Relaxed structures from a DFT study of ClF3 adsorbed on α-quartz SiO2(0001) with 9.7 geminal silanols per nm²

They can include metastable forms and reference structures, such as a clean host or a free molecule. Learned potentials proposed many of the starting structures, and made any amorphous part.

A slab (ClF3H28O84Si35), relaxed in r2SCAN+rVV10 with the first 56 atoms held:
151
Lattice="12.8783 0 0 -6.4392 11.153 0 0 0 30" pbc="T T F"
O 4.898 0.035 5
H 0.004 0.703 5.009
O 0.299 1.628 5
H 8.283 2.296 5.009
O 8.578 3.221 5
H 3.683 3.89 5.009
O 3.978 4.815 5
H -0.916 5.483 5.009
O -0.621 6.408 5
H 7.363 7.076 5.009
O 7.658 8.001 5
H 2.764 8.669 5.009
O 3.058 9.595 5
H -1.836 10.263 5.009
H 6.634 0.006 5.192
H 2.035 1.599 5.192
H 10.314 3.192 5.192
H 5.714 4.786 5.192
H 1.115 6.379 5.192
H -3.485 7.972 5.192
H 4.794 9.565 5.192
O 7.541 0.274 5.441
O 2.942 1.867 5.441
O -1.658 3.46 5.441
O 6.621 5.053 5.441
O 2.022 6.647 5.441
O -2.578 8.24 5.441
O 5.701 9.833 5.441
Si 4.106 0.968 6.098
Si -0.493 2.562 6.098
Si 7.786 4.155 6.098
Si 3.187 5.748 6.098
Si -1.413 7.341 6.098
Si 6.866 8.935 6.098
Si 2.267 10.528 6.098
O 9.677 0.513 6.697
O 5.077 2.107 6.697
O 0.478 3.7 6.697
O 8.757 5.293 6.697
O 4.157 6.887 6.697
O -0.442 8.48 6.697
O -5.042 10.073 6.697
O -0.869 1.538 7.291
O 7.41 3.131 7.291
O 2.81 4.724 7.291
O -1.789 6.317 7.291
O 6.49 7.911 7.291
O 1.891 9.504 7.291
O -2.709 11.097 7.291
Si 10.744 0.739 7.89
Si 6.144 2.333 7.89
Si 1.545 3.926 7.89
Si -3.054 5.519 7.89
Si 5.224 7.113 7.89
Si 0.625 8.706 7.89
Si -3.974 10.299 7.89
O 6.61 0.913 8.492
O 2.024 2.516 8.506
O 10.291 4.096 8.484
O 5.694 5.691 8.48
O 1.096 7.286 8.481
O -3.495 8.884 8.495
O 4.792 10.468 8.463
O 10.069 1.566 9.099
O 5.461 3.166 9.094
O 0.858 4.77 9.091
O 9.157 6.36 9.099
O 4.533 7.941 9.089
O -0.051 9.538 9.099
O -4.657 11.138 9.089
Si 1.746 1.472 9.71
Si 10.021 3.062 9.696
Si 5.421 4.661 9.693
Si 0.828 6.263 9.703
Si -3.766 7.852 9.708
Si 4.49 9.441 9.671
Si -0.101 11.032 9.705
O 3.028 9.675 10.307
O 4.882 0.072 10.377
O 0.288 1.682 10.375
O 8.559 3.253 10.356
O 3.972 4.866 10.375
O -0.608 6.502 10.406
O 7.65 8.059 10.369
O 7.47 0.119 10.835
O 2.879 1.682 10.847
O -1.718 3.305 10.818
O 6.568 4.899 10.805
O 1.98 6.502 10.811
O -2.635 8.094 10.842
O 5.611 9.663 10.811
Si 4.172 0.982 11.51
Si -0.42 2.622 11.485
Si 7.859 4.201 11.465
Si 3.27 5.814 11.482
Si -1.331 7.426 11.523
Si 6.915 8.993 11.465
Si 2.349 10.585 11.457
O 9.859 0.523 11.968
O 5.24 2.065 12.04
O 0.652 3.715 11.988
O 8.95 5.281 11.953
O 4.344 6.903 11.987
O -4.921 10.122 11.955
O -0.295 8.526 12.082
O 1.949 9.704 12.745
O 3.711 0.114 12.799
O -0.875 1.795 12.796
O 7.4 3.386 12.779
O 2.81 4.991 12.794
O -1.804 6.569 12.81
O 6.495 8.168 12.789
Si 10.753 0.885 13.274
Si 6.174 2.469 13.303
Si 1.566 4.078 13.279
Si -3.051 5.649 13.264
Si 5.253 7.255 13.284
Si 0.702 8.854 13.325
Si -4.044 10.46 13.266
O 6.953 1.257 14.031
O 2.316 2.837 13.992
O -2.332 4.413 14.014
O 6.009 6.001 13.975
O 1.404 7.571 14.012
H -3.847 8.207 13.993
O 5.052 10.793 13.995
O -3.521 9.14 14.066
H 6.596 0.363 14.232
H 1.899 1.97 14.179
H 10.149 3.533 14.177
H 5.6 5.135 14.18
H 7.906 6.322 14.228
O 8.854 6.56 14.222
H 0.987 6.701 14.179
H 4.642 9.93 14.199
O 1.536 0.272 14.262
H 8.864 1.587 14.27
O 9.82 1.787 14.268
H 4.297 3.193 14.293
O 5.252 3.382 14.301
H -0.315 4.774 14.29
O 0.638 4.971 14.287
H 3.381 7.927 14.314
O 4.332 8.136 14.306
H 0.598 0.036 14.375
O -0.046 9.835 14.382
H -0.652 9.485 15.065
F -1.594 8.96 16.346
Cl -3.397 9.157 16.418
F -5.099 9.32 16.546
F -3.274 9.139 18.042

A slab (ClF3H28O84Si35), relaxed in r2SCAN+rVV10 with the first 56 atoms held:
151
Lattice="12.8783 0 0 -6.4392 11.153 0 0 0 30" pbc="T T F"
O 4.898 0.035 5
H 0.004 0.703 5.009
O 0.299 1.628 5
H 8.283 2.296 5.009
O 8.578 3.221 5
H 3.683 3.89 5.009
O 3.978 4.815 5
H -0.916 5.483 5.009
O -0.621 6.408 5
H 7.363 7.076 5.009
O 7.658 8.001 5
H 2.764 8.669 5.009
O 3.058 9.595 5
H -1.836 10.263 5.009
H 6.634 0.006 5.192
H 2.035 1.599 5.192
H 10.314 3.192 5.192
H 5.714 4.786 5.192
H 1.115 6.379 5.192
H -3.485 7.972 5.192
H 4.794 9.565 5.192
O 7.541 0.274 5.441
O 2.942 1.867 5.441
O -1.658 3.46 5.441
O 6.621 5.053 5.441
O 2.022 6.647 5.441
O -2.578 8.24 5.441
O 5.701 9.833 5.441
Si 4.106 0.968 6.098
Si -0.493 2.562 6.098
Si 7.786 4.155 6.098
Si 3.187 5.748 6.098
Si -1.413 7.341 6.098
Si 6.866 8.935 6.098
Si 2.267 10.528 6.098
O 9.677 0.513 6.697
O 5.077 2.107 6.697
O 0.478 3.7 6.697
O 8.757 5.293 6.697
O 4.157 6.887 6.697
O -0.442 8.48 6.697
O -5.042 10.073 6.697
O -0.869 1.538 7.291
O 7.41 3.131 7.291
O 2.81 4.724 7.291
O -1.789 6.317 7.291
O 6.49 7.911 7.291
O 1.891 9.504 7.291
O -2.709 11.097 7.291
Si 10.744 0.739 7.89
Si 6.144 2.333 7.89
Si 1.545 3.926 7.89
Si -3.054 5.519 7.89
Si 5.224 7.113 7.89
Si 0.625 8.706 7.89
Si -3.974 10.299 7.89
O 6.615 0.913 8.483
O 2.025 2.512 8.494
O 10.31 4.094 8.463
O 5.69 5.693 8.492
O 1.103 7.295 8.505
O -3.507 8.876 8.484
O 4.776 10.47 8.48
O 10.052 1.567 9.088
O 5.467 3.166 9.099
O 0.862 4.765 9.089
O 9.149 6.346 9.098
O 4.541 7.946 9.094
O -0.062 9.55 9.091
O -4.643 11.14 9.098
Si 1.752 1.479 9.707
Si 10.006 3.067 9.67
Si 5.418 4.659 9.705
Si 0.825 6.253 9.709
Si -3.779 7.842 9.696
Si 4.5 9.441 9.693
Si -0.093 11.043 9.703
O 8.544 3.299 10.306
O 4.909 0.128 10.404
O 0.289 1.688 10.365
O 3.961 4.854 10.376
O -0.633 6.462 10.373
O 7.637 8.033 10.354
O 3.051 9.647 10.373
O 7.497 0.128 10.813
O 2.881 1.719 10.843
O -1.751 3.29 10.811
O 6.55 4.898 10.835
O 1.959 6.465 10.845
O -2.64 8.084 10.818
O 5.647 9.679 10.806
Si 4.186 1.051 11.522
Si -0.445 2.621 11.463
Si 7.867 4.209 11.457
Si 3.252 5.766 11.508
Si -1.341 7.401 11.483
Si 6.939 8.981 11.463
Si 2.349 10.592 11.483
O -4.848 10.061 11.949
O 9.862 0.528 11.99
O 0.595 3.752 11.95
O 8.94 5.298 11.968
O 4.321 6.847 12.039
O -0.269 8.495 11.986
O 5.222 2.151 12.081
O 7.466 3.329 12.746
O 3.716 0.192 12.809
O -0.862 1.793 12.786
O 2.79 4.899 12.798
O -1.794 6.573 12.795
O 6.482 8.168 12.779
O 1.891 9.766 12.793
Si 10.774 0.883 13.284
Si 6.217 2.48 13.325
Si 1.477 4.084 13.261
Si -3.044 5.662 13.273
Si 5.255 7.25 13.302
Si 0.645 8.855 13.277
Si -3.971 10.426 13.262
O 6.918 1.199 14.017
H 1.673 1.83 13.976
O 2.017 2.757 14.038
O -2.301 4.418 13.993
O 6.036 6.038 14.028
O 1.393 7.61 13.988
O -3.252 9.189 14.01
O 5.09 10.781 13.976
O 1.496 0.182 14.221
H 6.504 0.327 14.181
H 10.17 3.554 14.199
H 5.678 5.143 14.227
H 0.975 6.746 14.179
H -3.65 8.31 14.176
H 4.68 9.916 14.181
H -5.892 11.099 14.231
H 8.903 1.56 14.312
O 9.855 1.766 14.305
O 0.616 5.036 14.267
H 7.945 6.363 14.268
O 8.901 6.562 14.268
H 3.379 7.97 14.293
O 4.333 8.162 14.301
H -1.235 9.552 14.289
O -0.282 9.748 14.287
O 5.469 3.467 14.377
H -0.326 4.805 14.365
H 4.857 3.131 15.061
Cl 2.094 2.741 16.386
F 3.908 2.678 16.372
F 0.379 2.78 16.457
F 2.163 2.689 18.013

A slab (ClF3H28O84Si35), relaxed in r2SCAN+rVV10 with the first 56 atoms held:
151
Lattice="12.8783 0 0 -6.4392 11.153 0 0 0 30" pbc="T T F"
O 4.898 0.035 5
H 0.004 0.703 5.009
O 0.299 1.628 5
H 8.283 2.296 5.009
O 8.578 3.221 5
H 3.683 3.89 5.009
O 3.978 4.815 5
H -0.916 5.483 5.009
O -0.621 6.408 5
H 7.363 7.076 5.009
O 7.658 8.001 5
H 2.764 8.669 5.009
O 3.058 9.595 5
H -1.836 10.263 5.009
H 6.634 0.006 5.192
H 2.035 1.599 5.192
H 10.314 3.192 5.192
H 5.714 4.786 5.192
H 1.115 6.379 5.192
H -3.485 7.972 5.192
H 4.794 9.565 5.192
O 7.541 0.274 5.441
O 2.942 1.867 5.441
O -1.658 3.46 5.441
O 6.621 5.053 5.441
O 2.022 6.647 5.441
O -2.578 8.24 5.441
O 5.701 9.833 5.441
Si 4.106 0.968 6.098
Si -0.493 2.562 6.098
Si 7.786 4.155 6.098
Si 3.187 5.748 6.098
Si -1.413 7.341 6.098
Si 6.866 8.935 6.098
Si 2.267 10.528 6.098
O 9.677 0.513 6.697
O 5.077 2.107 6.697
O 0.478 3.7 6.697
O 8.757 5.293 6.697
O 4.157 6.887 6.697
O -0.442 8.48 6.697
O -5.042 10.073 6.697
O -0.869 1.538 7.291
O 7.41 3.131 7.291
O 2.81 4.724 7.291
O -1.789 6.317 7.291
O 6.49 7.911 7.291
O 1.891 9.504 7.291
O -2.709 11.097 7.291
Si 10.744 0.739 7.89
Si 6.144 2.333 7.89
Si 1.545 3.926 7.89
Si -3.054 5.519 7.89
Si 5.224 7.113 7.89
Si 0.625 8.706 7.89
Si -3.974 10.299 7.89
O 6.626 0.914 8.48
O 2.02 2.507 8.485
O 10.296 4.098 8.485
O 5.694 5.693 8.487
O 1.096 7.286 8.485
O -3.502 8.88 8.487
O 4.777 10.472 8.485
O 10.063 1.572 9.094
O 5.465 3.165 9.097
O 0.863 4.762 9.094
O 9.147 6.354 9.096
O 4.539 7.945 9.092
O -0.049 9.543 9.097
O -4.651 11.135 9.096
Si 1.749 1.477 9.699
Si 10.019 3.066 9.696
Si 5.422 4.66 9.7
Si 0.825 6.256 9.7
Si -3.774 7.847 9.7
Si 4.496 9.439 9.695
Si -0.085 11.04 9.696
O 4.899 0.104 10.361
O 0.295 1.687 10.371
O 8.564 3.271 10.366
O 3.969 4.866 10.375
O -0.624 6.474 10.38
O 7.647 8.052 10.369
O 3.043 9.648 10.366
O 7.492 0.125 10.82
O 2.89 1.716 10.82
O -1.721 3.3 10.82
O 6.563 4.895 10.821
O 1.969 6.491 10.818
O -2.638 8.085 10.826
O 5.634 9.668 10.82
Si 4.187 1.026 11.482
Si -0.416 2.627 11.479
Si 7.861 4.208 11.481
Si 3.264 5.806 11.486
Si -1.337 7.408 11.494
Si 6.931 8.984 11.479
Si 2.347 10.588 11.485
O 9.871 0.516 11.989
O 5.247 2.111 12.022
O 0.645 3.732 11.978
O 8.934 5.302 11.981
O 4.335 6.898 11.992
O -0.281 8.509 12.011
O -4.887 10.089 11.985
O 3.726 0.159 12.763
O -0.852 1.793 12.795
O 7.418 3.378 12.793
O 2.811 4.978 12.799
O -1.789 6.566 12.798
O 6.496 8.155 12.795
O 1.898 9.757 12.794
Si 10.782 0.88 13.281
Si 6.177 2.472 13.303
Si 1.553 4.083 13.276
Si -3.036 5.655 13.278
Si 5.245 7.253 13.287
Si 0.649 8.858 13.295
Si -3.946 10.407 13.26
O 6.934 1.226 14.001
O 2.271 2.817 13.987
O -2.294 4.406 13.988
O 5.986 6.005 14
O 1.397 7.599 13.985
O -3.238 9.159 13.993
O 5.103 10.787 13.986
H 1.843 1.956 14.13
H 10.176 3.539 14.184
H 5.582 5.134 14.191
H 0.982 6.737 14.185
H -3.644 8.283 14.163
H 4.689 9.923 14.188
O 1.554 0.143 14.295
H 6.506 0.385 14.257
H 8.9 1.567 14.291
O 9.854 1.766 14.293
O 5.276 3.39 14.313
H -0.319 4.782 14.287
O 0.634 4.98 14.287
H 7.959 6.347 14.281
O 8.912 6.548 14.285
H 3.373 7.968 14.289
O 4.328 8.161 14.291
O -0.241 9.755 14.329
H -5.844 11.094 14.285
H 4.341 3.136 14.391
H -1.197 9.59 14.358
F 4.184 0.642 15.584
Cl 2.719 0.453 16.551
F 1.337 0.283 17.552
F 3.619 0.713 17.873

A slab (ClF3H28O84Si35), relaxed in r2SCAN+rVV10 with the first 56 atoms held:
151
Lattice="12.8783 0 0 -6.4392 11.153 0 0 0 30" pbc="T T F"
O 4.898 0.035 5
H 0.004 0.703 5.009
O 0.299 1.628 5
H 8.283 2.296 5.009
O 8.578 3.221 5
H 3.683 3.89 5.009
O 3.978 4.815 5
H -0.916 5.483 5.009
O -0.621 6.408 5
H 7.363 7.076 5.009
O 7.658 8.001 5
H 2.764 8.669 5.009
O 3.058 9.595 5
H -1.836 10.263 5.009
H 6.634 0.006 5.192
H 2.035 1.599 5.192
H 10.314 3.192 5.192
H 5.714 4.786 5.192
H 1.115 6.379 5.192
H -3.485 7.972 5.192
H 4.794 9.565 5.192
O 7.541 0.274 5.441
O 2.942 1.867 5.441
O -1.658 3.46 5.441
O 6.621 5.053 5.441
O 2.022 6.647 5.441
O -2.578 8.24 5.441
O 5.701 9.833 5.441
Si 4.106 0.968 6.098
Si -0.493 2.562 6.098
Si 7.786 4.155 6.098
Si 3.187 5.748 6.098
Si -1.413 7.341 6.098
Si 6.866 8.935 6.098
Si 2.267 10.528 6.098
O 9.677 0.513 6.697
O 5.077 2.107 6.697
O 0.478 3.7 6.697
O 8.757 5.293 6.697
O 4.157 6.887 6.697
O -0.442 8.48 6.697
O -5.042 10.073 6.697
O -0.869 1.538 7.291
O 7.41 3.131 7.291
O 2.81 4.724 7.291
O -1.789 6.317 7.291
O 6.49 7.911 7.291
O 1.891 9.504 7.291
O -2.709 11.097 7.291
Si 10.744 0.739 7.89
Si 6.144 2.333 7.89
Si 1.545 3.926 7.89
Si -3.054 5.519 7.89
Si 5.224 7.113 7.89
Si 0.625 8.706 7.89
Si -3.974 10.299 7.89
O 6.626 0.914 8.48
O 2.02 2.507 8.485
O 10.295 4.098 8.485
O 5.695 5.693 8.487
O 1.097 7.286 8.485
O -3.502 8.88 8.487
O 4.777 10.472 8.485
O 10.063 1.572 9.094
O 5.465 3.165 9.097
O 0.863 4.762 9.094
O 9.147 6.354 9.096
O 4.54 7.945 9.093
O -0.049 9.543 9.097
O -4.65 11.135 9.096
Si 1.751 1.477 9.7
Si 10.02 3.066 9.697
Si 5.423 4.66 9.7
Si 0.826 6.256 9.701
Si -3.773 7.847 9.7
Si 4.497 9.439 9.695
Si -0.084 11.04 9.697
O 4.901 0.105 10.363
O 0.297 1.687 10.373
O 8.566 3.271 10.368
O 3.971 4.866 10.375
O -0.623 6.474 10.381
O 7.648 8.052 10.369
O 3.044 9.648 10.367
O 7.494 0.126 10.82
O 2.892 1.717 10.82
O -1.719 3.3 10.82
O 6.565 4.896 10.82
O 1.97 6.49 10.819
O -2.637 8.086 10.825
O 5.635 9.668 10.82
Si 4.189 1.028 11.483
Si -0.414 2.627 11.48
Si 7.862 4.21 11.482
Si 3.265 5.806 11.487
Si -1.336 7.408 11.494
Si 6.932 8.984 11.479
Si 2.349 10.588 11.486
O 9.873 0.516 11.99
O 5.248 2.112 12.024
O 0.647 3.732 11.98
O 8.935 5.303 11.982
O 4.335 6.898 11.993
O -0.28 8.509 12.012
O -4.886 10.089 11.986
O 3.726 0.162 12.765
O -0.85 1.795 12.796
O 7.418 3.38 12.795
O 2.813 4.977 12.8
O -1.788 6.567 12.798
O 6.498 8.155 12.796
O 1.9 9.757 12.795
Si 10.784 0.88 13.282
Si 6.179 2.472 13.305
Si 1.555 4.082 13.278
Si -3.035 5.656 13.279
Si 5.246 7.253 13.288
Si 0.651 8.858 13.296
Si -3.944 10.408 13.261
O 6.938 1.226 14
O 2.271 2.817 13.991
O -2.294 4.407 13.989
O 5.986 6.006 14.002
O 1.398 7.6 13.986
O -3.233 9.16 13.992
O 5.107 10.787 13.987
H 1.842 1.956 14.135
H 10.177 3.54 14.185
H 5.581 5.135 14.193
H 0.984 6.738 14.186
H -3.638 8.284 14.164
H 4.694 9.923 14.189
O 1.555 0.139 14.299
H 6.512 0.384 14.254
H 8.903 1.567 14.292
O 9.857 1.765 14.296
O 5.279 3.388 14.318
H -0.317 4.784 14.289
O 0.636 4.982 14.288
H 7.961 6.35 14.284
O 8.914 6.551 14.287
H 3.375 7.972 14.29
O 4.33 8.163 14.292
O -0.24 9.756 14.329
H -5.843 11.091 14.286
H 4.347 3.128 14.406
H -1.196 9.591 14.357
F 4.175 0.647 15.588
Cl 2.724 0.391 16.561
F 1.356 0.153 17.567
F 3.633 0.615 17.883
